Relaxed surfaces of Ti6N5 (C2/m)

Miller indices refer to the conventional cell with roughly a = 5.2 Å, b = 9.0 Å, c = 5.2 Å, beta = 109.6°. A slab's termination, or an adsorbate's site, needn't be the most stable one. Unless it was free, the lattice is the bulk crystal's, which may come from another functional.

A (131) slab (25 N and 30 Ti atoms), relaxed in r2SCAN:
55
Lattice="6.6834 0 0 2.683 8.033 0 0 0 23.3037" pbc="T T F"
N 5.344 2.706 7.333
N 6.664 6.68 7.337
N 2.707 8.002 7.33
N 2.685 1.339 7.379
N 1.377 4.032 7.381
Ti 4.715 0.677 7.477
Ti 7.294 1.981 7.536
Ti 3.325 3.205 7.547
Ti 6.13 4.632 7.508
Ti 8.581 6.127 7.533
Ti 4.772 7.488 7.538
N 7.352 2.011 9.548
N 3.345 3.344 9.547
Ti 1.368 4.022 9.48
N 6.03 4.678 9.532
N 8.692 6.025 9.546
N 4.686 7.369 9.528
Ti 2.72 8.01 9.526
Ti 2.632 1.37 9.58
Ti 5.359 2.74 9.559
Ti 3.999 5.343 9.613
Ti 6.671 6.625 9.555
Ti 4.729 7.378 11.545
N 5.355 2.67 11.65
Ti 3.401 3.31 11.633
Ti 2.047 6.124 11.645
N 6.703 6.687 11.643
N 0 0 11.652
N 2.663 1.346 11.66
Ti 7.32 1.909 11.659
Ti 5.965 4.723 11.67
N 4.012 5.363 11.654
Ti 4.637 0.655 11.759
Ti 2.695 1.408 13.749
Ti 5.368 2.69 13.691
Ti 4.007 5.293 13.745
Ti 6.734 6.663 13.724
Ti 6.646 0.023 13.778
N 4.681 0.664 13.776
N 0.674 2.008 13.758
N 3.336 3.355 13.772
Ti 7.999 4.011 13.824
N 6.021 4.689 13.757
N 2.014 6.022 13.756
Ti 4.594 0.545 15.766
Ti 0.785 1.906 15.771
Ti 3.237 3.401 15.796
Ti 6.041 4.828 15.757
Ti 2.073 6.051 15.767
Ti 4.651 7.356 15.826
N 7.989 4.001 15.923
N 6.682 6.694 15.924
N 6.659 0.031 15.974
N 2.703 1.353 15.967
N 4.022 5.327 15.971

A (10-1) slab (25 N and 30 Ti atoms), relaxed in r2SCAN:
55
Lattice="5.9781 0 0 0 8.9628 0 0 0 23.3761" pbc="T T F"
N 1.49 1.527 7.366
N 4.481 1.487 7.41
N 4.48 4.481 7.381
N 1.49 7.436 7.366
N 4.481 7.476 7.41
Ti 2.964 0 7.531
Ti 5.907 2.91 7.542
Ti 5.907 6.053 7.542
Ti 0.02 0 7.582
Ti 3.05 2.882 7.567
Ti 3.05 6.081 7.567
Ti 4.477 4.481 9.487
N 5.977 0 9.56
Ti 1.482 1.545 9.564
Ti 4.51 1.552 9.611
N 2.992 2.996 9.577
N 5.977 2.987 9.562
N 2.992 5.966 9.577
N 5.977 5.976 9.562
Ti 1.482 7.417 9.564
Ti 4.51 7.411 9.611
Ti 1.5 4.481 9.678
Ti 0.002 0 11.569
N 1.495 1.484 11.688
N 4.484 1.479 11.688
Ti 0.031 2.923 11.701
Ti 2.958 2.923 11.675
N 1.495 4.481 11.688
Ti 0.031 6.04 11.701
Ti 2.958 6.04 11.675
N 1.495 7.479 11.688
N 4.484 7.483 11.688
Ti 2.987 0 11.807
Ti 1.489 4.481 13.698
N 2.991 0 13.816
Ti 1.507 1.545 13.813
Ti 4.457 1.552 13.765
N 2.99 2.987 13.814
N 5.975 2.996 13.799
N 2.99 5.976 13.814
N 5.975 5.966 13.799
Ti 1.507 7.417 13.813
Ti 4.457 7.411 13.765
Ti 4.49 4.481 13.889
Ti 0.025 0 15.845
Ti 2.969 0 15.794
Ti 3.06 2.91 15.834
Ti 5.917 2.882 15.809
Ti 3.06 6.053 15.834
Ti 5.917 6.081 15.809
N 1.499 1.527 16.01
N 4.486 1.487 15.966
N 4.487 4.481 15.995
N 1.499 7.436 16.01
N 4.486 7.476 15.966
